Relaxed surfaces of CoVO3 (P-1)

Miller indices refer to the conventional cell with roughly a = 5.4 Å, b = 5.4 Å, c = 5.4 Å, alpha = 55.5°, beta = 55.5°, gamma = 55.5°. A slab's termination, or an adsorbate's site, needn't be the most stable one. Unless it was free, the lattice is the bulk crystal's, which may come from another functional.

A (111) slab with OH added as an adsorbate (8 Co, 1 H, 25 O and 8 V atoms, net moment 1 μB), relaxed in r2SCAN+U with the first 12 atoms held:
42
Lattice="5.099 0 0 0.233 8.554 0 0 0 23.1352" pbc="T T F"
Co 4.844 0.031 6.612
Co 2.41 4.307 6.612
O 3.332 2.739 6.943
O 0.899 7.016 6.942
O 3.018 0.066 6.961
O 0.78 1.553 6.962
O 0.585 4.342 6.961
O 3.445 5.83 6.961
V 4.953 2.822 7.817
V 2.521 7.099 7.816
V 2.455 1.463 8.197
V 5.122 5.74 8.196
O 4.125 1.522 9.111
O 1.539 2.721 9.115
O 4.362 4.158 9.122
O 1.693 5.801 9.113
O 4.214 7.007 9.106
O 1.927 8.436 9.126
Co 2.553 4.244 10.01
Co 5.209 8.527 10.027
Co 5.012 2.853 10.618
Co 2.593 7.165 10.634
O 3.363 0.138 11.521
O 0.754 1.308 11.538
O 3.21 2.97 11.505
O 0.93 4.39 11.497
O 3.457 5.605 11.501
O 0.763 7.247 11.505
V 2.44 1.401 12.411
V 5.142 5.64 12.377
V 2.642 4.347 12.837
V 5.282 8.516 12.901
O 4.136 1.305 13.631
O 1.702 5.619 13.613
O 4.481 7.136 13.62
O 1.519 0.055 13.652
O 1.89 2.794 13.652
O 4.268 4.415 13.685
Co 5.163 2.825 14.05
Co 2.702 7.065 14.446
O 2.785 7.367 16.209
H 3.486 6.91 16.688

A (111) slab with OH added as an adsorbate (8 Co, 1 H, 25 O and 8 V atoms, net moment 1 μB), relaxed in r2SCAN+U with the first 12 atoms held:
42
Lattice="5.099 0 0 0.233 8.554 0 0 0 23.1352" pbc="T T F"
Co 4.844 0.031 6.612
Co 2.41 4.307 6.612
O 3.332 2.739 6.943
O 0.899 7.016 6.942
O 3.018 0.066 6.961
O 0.78 1.553 6.962
O 0.585 4.342 6.961
O 3.445 5.83 6.961
V 4.953 2.822 7.817
V 2.521 7.099 7.816
V 2.455 1.463 8.197
V 5.122 5.74 8.196
O 4.124 1.523 9.11
O 1.539 2.726 9.113
O 4.357 4.164 9.121
O 1.691 5.801 9.112
O 4.212 7.012 9.103
O 1.92 8.442 9.127
Co 2.551 4.249 10.014
Co 5.205 8.531 10.033
Co 5.008 2.858 10.61
Co 2.591 7.176 10.629
O 3.363 0.149 11.523
O 0.752 1.32 11.543
O 3.209 2.972 11.503
O 0.924 4.396 11.499
O 3.45 5.613 11.497
O 0.764 7.253 11.502
V 2.436 1.413 12.409
V 5.132 5.652 12.372
V 2.624 4.363 12.831
V 5.284 8.531 12.908
O 1.52 0.059 13.648
O 4.147 1.316 13.643
O 1.693 5.631 13.613
O 4.472 7.148 13.611
O 1.891 2.798 13.656
O 4.259 4.433 13.677
Co 5.16 2.85 14.048
Co 2.705 7.069 14.458
O 2.713 7.358 16.224
H 3.346 6.856 16.747

A (111) slab with O added as an adsorbate (8 Co, 25 O and 8 V atoms, net moment 2 μB), relaxed in r2SCAN+U with the first 12 atoms held:
41
Lattice="5.099 0 0 0.233 8.554 0 0 0 23.1352" pbc="T T F"
Co 4.844 0.031 6.612
Co 2.41 4.307 6.612
O 3.332 2.739 6.943
O 0.899 7.016 6.942
O 3.018 0.066 6.961
O 0.78 1.553 6.962
O 0.585 4.342 6.961
O 3.445 5.83 6.961
V 4.953 2.822 7.817
V 2.521 7.099 7.816
V 2.455 1.463 8.197
V 5.122 5.74 8.196
O 4.127 1.521 9.11
O 1.54 2.719 9.119
O 4.365 4.155 9.122
O 1.692 5.799 9.113
O 4.211 7.007 9.104
O 1.926 8.435 9.127
Co 2.556 4.241 10.008
Co 5.21 8.525 10.026
Co 5.008 2.844 10.62
Co 2.591 7.162 10.636
O 3.366 0.139 11.517
O 0.752 1.3 11.55
O 3.209 2.959 11.509
O 0.929 4.381 11.503
O 3.46 5.581 11.48
O 0.754 7.24 11.495
V 2.436 1.395 12.419
V 5.139 5.642 12.363
V 2.639 4.34 12.834
V 5.26 8.511 12.899
O 1.514 0.021 13.63
O 4.133 1.299 13.646
O 1.879 2.796 13.65
O 1.742 5.672 13.582
O 4.434 7.119 13.592
O 4.27 4.409 13.675
Co 5.153 2.821 14.071
Co 2.7 7.108 14.493
O 2.957 7.615 15.987

A (111) slab with O added as an adsorbate (8 Co, 25 O and 8 V atoms, net moment 2 μB), relaxed in r2SCAN+U with the first 12 atoms held:
41
Lattice="5.099 0 0 0.233 8.554 0 0 0 23.1352" pbc="T T F"
Co 4.844 0.031 6.612
Co 2.41 4.307 6.612
O 3.332 2.739 6.943
O 0.899 7.016 6.942
O 3.018 0.066 6.961
O 0.78 1.553 6.962
O 0.585 4.342 6.961
O 3.445 5.83 6.961
V 4.953 2.822 7.817
V 2.521 7.099 7.816
V 2.455 1.463 8.197
V 5.122 5.74 8.196
O 4.126 1.522 9.109
O 1.539 2.722 9.115
O 4.363 4.159 9.123
O 1.692 5.799 9.112
O 4.211 7.008 9.105
O 1.929 8.436 9.129
Co 2.551 4.245 10.006
Co 5.209 8.526 10.025
Co 5.01 2.854 10.619
Co 2.597 7.172 10.638
O 3.376 0.144 11.528
O 0.754 1.31 11.542
O 3.205 2.967 11.501
O 0.932 4.393 11.503
O 3.463 5.602 11.492
O 0.76 7.246 11.496
V 2.428 1.402 12.421
V 5.136 5.648 12.368
V 2.642 4.341 12.828
V 5.258 8.518 12.902
O 1.51 0.046 13.637
O 4.138 1.304 13.649
O 1.729 5.624 13.615
O 4.469 7.127 13.601
O 1.89 2.792 13.651
O 4.274 4.41 13.667
Co 5.161 2.829 14.074
Co 2.652 7.065 14.544
O 3.033 7.371 16.103

A (111) slab with O added as an adsorbate (8 Co, 25 O and 8 V atoms, net moment 2 μB), relaxed in r2SCAN+U with the first 12 atoms held:
41
Lattice="5.099 0 0 0.233 8.554 0 0 0 23.1352" pbc="T T F"
Co 4.844 0.031 6.612
Co 2.41 4.307 6.612
O 3.332 2.739 6.943
O 0.899 7.016 6.942
O 3.018 0.066 6.961
O 0.78 1.553 6.962
O 0.585 4.342 6.961
O 3.445 5.83 6.961
V 4.953 2.822 7.817
V 2.521 7.099 7.816
V 2.455 1.463 8.197
V 5.122 5.74 8.196
O 4.122 1.526 9.114
O 1.538 2.722 9.113
O 4.359 4.159 9.121
O 1.689 5.803 9.113
O 4.211 7.008 9.105
O 1.927 8.437 9.129
Co 2.551 4.247 10.008
Co 5.21 8.532 10.027
Co 5.015 2.857 10.618
Co 2.606 7.179 10.641
O 3.385 0.151 11.536
O 0.765 1.318 11.544
O 3.213 2.971 11.503
O 0.94 4.398 11.496
O 3.469 5.603 11.491
O 0.772 7.258 11.499
V 2.436 1.419 12.421
V 5.147 5.652 12.368
V 2.65 4.359 12.835
V 5.269 8.52 12.901
O 1.721 5.628 13.605
O 4.471 7.138 13.601
O 1.524 0.047 13.653
O 4.154 1.307 13.657
O 1.902 2.792 13.656
O 4.281 4.415 13.66
Co 5.171 2.84 14.078
Co 2.66 7.098 14.539
O 3.051 6.87 16.109

A (111) slab with O added as an adsorbate (8 Co, 25 O and 8 V atoms), relaxed in r2SCAN+U with the first 12 atoms held:
41
Lattice="5.099 0 0 0.233 8.554 0 0 0 23.1352" pbc="T T F"
Co 4.844 0.031 6.612
Co 2.41 4.307 6.612
O 3.332 2.739 6.943
O 0.899 7.016 6.942
O 3.018 0.066 6.961
O 0.78 1.553 6.962
O 0.585 4.342 6.961
O 3.445 5.83 6.961
V 4.953 2.822 7.817
V 2.521 7.099 7.816
V 2.455 1.463 8.197
V 5.122 5.74 8.196
O 4.125 1.522 9.101
O 1.552 2.729 9.114
O 4.374 4.157 9.132
O 1.692 5.797 9.115
O 4.196 6.997 9.111
O 1.918 8.437 9.121
Co 2.559 4.23 10.043
Co 5.204 8.534 9.986
Co 2.569 7.115 10.608
Co 5.057 2.918 10.655
O 3.353 0.101 11.446
O 0.811 1.357 11.543
O 3.246 2.93 11.529
O 3.423 5.538 11.506
O 0.746 7.254 11.485
O 0.979 4.395 11.599
V 2.526 1.338 12.373
V 5.033 5.731 12.509
V 0.024 0.017 12.79
V 2.544 4.332 12.869
O 1.641 0.069 13.623
O 4.111 1.264 13.624
O 1.756 5.689 13.617
O 4.472 7.046 13.62
O 1.865 2.88 13.67
O 4.199 4.357 13.656
Co 5.129 2.777 14.028
Co 2.709 7.182 14.476
O 2.649 7.437 16.059

A (111) slab with O added as an adsorbate (8 Co, 25 O and 8 V atoms, net moment 3.5 μB), relaxed in r2SCAN+U with the first 12 atoms held:
41
Lattice="5.099 0 0 0.233 8.554 0 0 0 23.1352" pbc="T T F"
Co 4.844 0.031 6.612
Co 2.41 4.307 6.612
O 3.332 2.739 6.943
O 0.899 7.016 6.942
O 3.018 0.066 6.961
O 0.78 1.553 6.962
O 0.585 4.342 6.961
O 3.445 5.83 6.961
V 4.953 2.822 7.817
V 2.521 7.099 7.816
V 2.455 1.463 8.197
V 5.122 5.74 8.196
O 4.12 1.53 9.105
O 1.531 2.714 9.112
O 4.36 4.162 9.121
O 1.698 5.797 9.114
O 4.221 7.023 9.103
O 1.924 8.436 9.131
Co 2.545 4.23 10.001
Co 5.212 8.542 10.032
Co 4.992 2.842 10.639
Co 2.606 7.183 10.623
O 3.388 0.143 11.512
O 3.19 2.983 11.508
O 0.907 4.38 11.487
O 3.52 5.623 11.469
O 0.765 7.152 11.48
O 0.716 1.284 11.55
V 5.139 5.687 12.313
V 2.399 1.374 12.506
V 2.648 4.325 12.828
V 4.907 0 12.877
O 1.698 5.642 13.519
O 1.511 0.069 13.622
O 4.292 4.435 13.617
O 4.457 7.105 13.584
O 4.082 1.35 13.712
O 1.858 2.832 13.663
Co 5.137 2.848 14.106
Co 2.614 7.119 14.496
O 2.94 6.681 16.037

A (111) slab with O added as an adsorbate (8 Co, 25 O and 8 V atoms), relaxed in r2SCAN+U with the first 12 atoms held:
41
Lattice="5.099 0 0 0.233 8.554 0 0 0 23.1352" pbc="T T F"
Co 4.844 0.031 6.612
Co 2.41 4.307 6.612
O 3.332 2.739 6.943
O 0.899 7.016 6.942
O 3.018 0.066 6.961
O 0.78 1.553 6.962
O 0.585 4.342 6.961
O 3.445 5.83 6.961
V 4.953 2.822 7.817
V 2.521 7.099 7.816
V 2.455 1.463 8.197
V 5.122 5.74 8.196
O 4.124 1.522 9.111
O 1.538 2.718 9.12
O 4.364 4.158 9.121
O 1.693 5.801 9.112
O 4.211 7.006 9.106
O 1.929 8.436 9.129
Co 2.557 4.244 10.009
Co 5.206 8.527 10.021
Co 5.014 2.847 10.615
Co 2.598 7.168 10.635
O 3.381 0.147 11.516
O 0.763 1.306 11.547
O 3.216 2.963 11.5
O 0.935 4.387 11.496
O 3.462 5.595 11.486
O 0.763 7.247 11.494
V 2.445 1.404 12.412
V 5.14 5.643 12.365
V 2.64 4.348 12.834
V 5.283 8.517 12.891
O 1.528 0.027 13.641
O 4.157 1.303 13.642
O 1.72 5.631 13.596
O 4.45 7.135 13.598
O 1.9 2.784 13.651
O 4.28 4.413 13.662
Co 5.17 2.834 14.066
Co 2.709 7.077 14.469
O 2.876 7.001 16.124

A (111) slab with O added as an adsorbate (8 Co, 25 O and 8 V atoms, net moment 2 μB), relaxed in r2SCAN+U with the first 12 atoms held:
41
Lattice="5.099 0 0 0.233 8.554 0 0 0 23.1352" pbc="T T F"
Co 4.844 0.031 6.612
Co 2.41 4.307 6.612
O 3.332 2.739 6.943
O 0.899 7.016 6.942
O 3.018 0.066 6.961
O 0.78 1.553 6.962
O 0.585 4.342 6.961
O 3.445 5.83 6.961
V 4.953 2.822 7.817
V 2.521 7.099 7.816
V 2.455 1.463 8.197
V 5.122 5.74 8.196
O 4.124 1.524 9.11
O 1.539 2.726 9.114
O 4.358 4.164 9.122
O 1.691 5.8 9.112
O 4.211 7.012 9.101
O 1.921 8.442 9.127
Co 2.55 4.249 10.012
Co 5.204 8.531 10.03
Co 5.008 2.86 10.613
Co 2.591 7.177 10.632
O 3.367 0.153 11.521
O 0.749 1.319 11.544
O 3.207 2.971 11.503
O 0.924 4.399 11.509
O 3.453 5.609 11.491
O 0.759 7.251 11.492
V 2.434 1.411 12.412
V 5.124 5.662 12.368
V 2.621 4.353 12.829
V 5.278 8.537 12.905
O 1.518 0.048 13.633
O 4.144 1.316 13.647
O 1.72 5.642 13.618
O 4.467 7.143 13.595
O 1.881 2.796 13.652
O 4.256 4.429 13.669
Co 5.153 2.85 14.076
Co 2.699 7.054 14.543
O 2.895 7.474 16.108

A (111) slab with O2H added as an adsorbate (8 Co, 1 H, 26 O and 8 V atoms, net moment 1 μB), relaxed in r2SCAN+U with the first 12 atoms held:
43
Lattice="5.099 0 0 0.233 8.554 0 0 0 23.1352" pbc="T T F"
Co 4.844 0.031 6.612
Co 2.41 4.307 6.612
O 3.332 2.739 6.943
O 0.899 7.016 6.942
O 3.018 0.066 6.961
O 0.78 1.553 6.962
O 0.585 4.342 6.961
O 3.445 5.83 6.961
V 4.953 2.822 7.817
V 2.521 7.099 7.816
V 2.455 1.463 8.197
V 5.122 5.74 8.196
O 4.126 1.521 9.111
O 1.539 2.721 9.114
O 4.362 4.158 9.121
O 1.692 5.801 9.112
O 4.212 7.007 9.108
O 1.928 8.436 9.129
Co 2.553 4.244 10.008
Co 5.21 8.526 10.028
Co 5.009 2.848 10.616
Co 2.597 7.169 10.635
O 3.376 0.137 11.53
O 0.76 1.309 11.544
O 3.207 2.965 11.502
O 0.927 4.388 11.489
O 3.454 5.602 11.498
O 0.767 7.247 11.508
V 2.44 1.406 12.414
V 5.143 5.636 12.372
V 2.635 4.351 12.832
V 5.281 8.513 12.903
O 4.148 1.304 13.643
O 1.686 5.607 13.603
O 4.478 7.136 13.625
O 1.528 0.047 13.656
O 1.896 2.786 13.657
O 4.264 4.417 13.673
Co 5.164 2.837 14.042
Co 2.706 7.077 14.428
O 2.663 6.783 16.195
O 3.407 7.895 16.753
H 2.719 8.316 17.287

A (111) slab with O2H added as an adsorbate (8 Co, 1 H, 26 O and 8 V atoms, net moment 3 μB), relaxed in r2SCAN+U with the first 12 atoms held:
43
Lattice="5.099 0 0 0.233 8.554 0 0 0 23.1352" pbc="T T F"
Co 4.844 0.031 6.612
Co 2.41 4.307 6.612
O 3.332 2.739 6.943
O 0.899 7.016 6.942
O 3.018 0.066 6.961
O 0.78 1.553 6.962
O 0.585 4.342 6.961
O 3.445 5.83 6.961
V 4.953 2.822 7.817
V 2.521 7.099 7.816
V 2.455 1.463 8.197
V 5.122 5.74 8.196
O 4.127 1.521 9.109
O 1.54 2.721 9.117
O 4.363 4.158 9.123
O 1.693 5.799 9.112
O 4.213 7.008 9.107
O 1.927 8.435 9.128
Co 2.554 4.243 10.016
Co 5.21 8.528 10.025
Co 5.009 2.85 10.617
Co 2.599 7.162 10.632
O 3.37 0.14 11.517
O 0.758 1.311 11.547
O 3.209 2.957 11.509
O 0.929 4.39 11.503
O 3.461 5.593 11.488
O 0.767 7.246 11.5
V 2.447 1.386 12.413
V 5.141 5.652 12.37
V 2.644 4.345 12.833
V 5.297 8.512 12.9
O 1.541 0.029 13.64
O 1.718 5.632 13.598
O 4.437 7.133 13.598
O 4.156 1.3 13.652
O 1.908 2.784 13.677
O 4.272 4.427 13.684
Co 5.173 2.846 14.003
Co 2.725 7.004 14.483
H 2.212 0.275 16.094
O 1.9 7.003 16.087
O 2.931 7.999 16.244

A (111) slab with O2H added as an adsorbate (8 Co, 1 H, 26 O and 8 V atoms, net moment 1 μB), relaxed in r2SCAN+U with the first 12 atoms held:
43
Lattice="5.099 0 0 0.233 8.554 0 0 0 23.1352" pbc="T T F"
Co 4.844 0.031 6.612
Co 2.41 4.307 6.612
O 3.332 2.739 6.943
O 0.899 7.016 6.942
O 3.018 0.066 6.961
O 0.78 1.553 6.962
O 0.585 4.342 6.961
O 3.445 5.83 6.961
V 4.953 2.822 7.817
V 2.521 7.099 7.816
V 2.455 1.463 8.197
V 5.122 5.74 8.196
O 4.126 1.522 9.112
O 1.54 2.724 9.114
O 4.359 4.157 9.123
O 1.692 5.798 9.11
O 4.213 7.006 9.109
O 1.932 8.435 9.127
Co 2.548 4.249 10.014
Co 5.211 8.522 10.026
Co 5.007 2.849 10.611
Co 2.596 7.17 10.638
O 3.367 0.129 11.547
O 0.765 1.287 11.527
O 3.2 2.962 11.506
O 0.92 4.383 11.5
O 3.454 5.598 11.498
O 0.771 7.239 11.505
V 2.438 1.401 12.426
V 5.137 5.645 12.382
V 2.628 4.345 12.829
V 5.304 8.523 12.897
O 4.17 1.309 13.631
O 1.701 5.614 13.605
O 4.492 7.137 13.623
O 1.549 0.032 13.654
O 1.898 2.775 13.67
O 4.263 4.422 13.682
Co 5.166 2.852 14.059
Co 2.719 7.071 14.446
O 2.661 6.863 16.241
O 3.476 8.044 16.482
H 4.321 7.643 16.74

A (111) slab with O2H added as an adsorbate (8 Co, 1 H, 26 O and 8 V atoms, net moment 1 μB), relaxed in r2SCAN+U with the first 12 atoms held:
43
Lattice="5.099 0 0 0.233 8.554 0 0 0 23.1352" pbc="T T F"
Co 4.844 0.031 6.612
Co 2.41 4.307 6.612
O 3.332 2.739 6.943
O 0.899 7.016 6.942
O 3.018 0.066 6.961
O 0.78 1.553 6.962
O 0.585 4.342 6.961
O 3.445 5.83 6.961
V 4.953 2.822 7.817
V 2.521 7.099 7.816
V 2.455 1.463 8.197
V 5.122 5.74 8.196
O 4.126 1.523 9.112
O 1.539 2.721 9.115
O 4.362 4.159 9.121
O 1.693 5.803 9.114
O 4.213 7.007 9.107
O 1.928 8.436 9.128
Co 2.555 4.246 10.009
Co 5.21 8.526 10.028
Co 5.009 2.849 10.614
Co 2.594 7.164 10.632
O 3.371 0.135 11.526
O 0.76 1.307 11.538
O 3.21 2.965 11.499
O 0.927 4.388 11.487
O 3.456 5.602 11.497
O 0.765 7.247 11.51
V 2.437 1.404 12.407
V 5.143 5.635 12.373
V 2.636 4.348 12.831
V 5.278 8.513 12.901
O 4.144 1.305 13.633
O 1.891 2.789 13.645
O 1.695 5.61 13.604
O 4.479 7.134 13.633
O 1.522 0.053 13.653
O 4.267 4.419 13.675
Co 5.162 2.834 14.039
Co 2.698 7.082 14.429
O 2.629 6.885 16.219
O 3.431 8.043 16.572
H 4.273 7.627 16.806

A (111) slab with O2H added as an adsorbate (8 Co, 1 H, 26 O and 8 V atoms, net moment 1 μB), relaxed in r2SCAN+U with the first 12 atoms held:
43
Lattice="5.099 0 0 0.233 8.554 0 0 0 23.1352" pbc="T T F"
Co 4.844 0.031 6.612
Co 2.41 4.307 6.612
O 3.332 2.739 6.943
O 0.899 7.016 6.942
O 3.018 0.066 6.961
O 0.78 1.553 6.962
O 0.585 4.342 6.961
O 3.445 5.83 6.961
V 4.953 2.822 7.817
V 2.521 7.099 7.816
V 2.455 1.463 8.197
V 5.122 5.74 8.196
O 4.124 1.521 9.11
O 1.539 2.727 9.112
O 4.356 4.164 9.121
O 1.691 5.803 9.112
O 4.212 7.012 9.104
O 1.921 8.442 9.128
Co 2.55 4.249 10.014
Co 5.206 8.531 10.033
Co 5.006 2.857 10.609
Co 2.591 7.177 10.63
O 3.366 0.147 11.53
O 0.751 1.32 11.544
O 3.208 2.969 11.501
O 0.924 4.397 11.493
O 3.447 5.614 11.496
O 0.764 7.255 11.508
V 2.434 1.421 12.409
V 5.132 5.648 12.37
V 2.619 4.369 12.832
V 5.277 8.531 12.905
O 4.147 1.317 13.645
O 1.686 5.629 13.61
O 4.471 7.148 13.619
O 1.519 0.065 13.656
O 1.887 2.797 13.652
O 4.257 4.432 13.669
Co 5.156 2.853 14.052
Co 2.698 7.102 14.439
O 2.667 6.879 16.224
O 3.473 8.019 16.621
H 4.297 7.583 16.882

A (111) slab (8 Co, 24 O and 8 V atoms), relaxed in r2SCAN+U with the first 12 atoms held:
40
Lattice="5.099 0 0 0.233 8.554 0 0 0 23.1352" pbc="T T F"
Co 4.844 0.031 6.612
Co 2.41 4.307 6.612
O 3.332 2.739 6.943
O 0.899 7.016 6.942
O 3.018 0.066 6.961
O 0.78 1.553 6.962
O 0.585 4.342 6.961
O 3.445 5.83 6.961
V 4.953 2.822 7.817
V 2.521 7.099 7.816
V 2.455 1.463 8.197
V 5.122 5.74 8.196
O 4.123 1.524 9.113
O 1.542 2.732 9.108
O 4.353 4.166 9.123
O 1.691 5.801 9.113
O 4.208 7.009 9.107
O 1.92 8.443 9.123
Co 2.543 4.249 10.022
Co 5.21 8.527 10.021
Co 5.017 2.879 10.615
Co 2.585 7.156 10.615
O 3.352 0.12 11.528
O 0.771 1.329 11.523
O 3.208 2.963 11.513
O 0.92 4.397 11.529
O 3.438 5.604 11.523
O 0.775 7.241 11.514
V 2.44 1.388 12.439
V 5.106 5.666 12.44
V 5.041 0.031 12.819
V 2.607 4.308 12.82
O 1.563 0.114 13.694
O 4.116 1.299 13.675
O 1.879 2.787 13.676
O 4.229 4.39 13.693
O 1.683 5.577 13.676
O 4.543 7.064 13.674
Co 5.152 2.822 14.023
Co 2.717 7.101 14.024
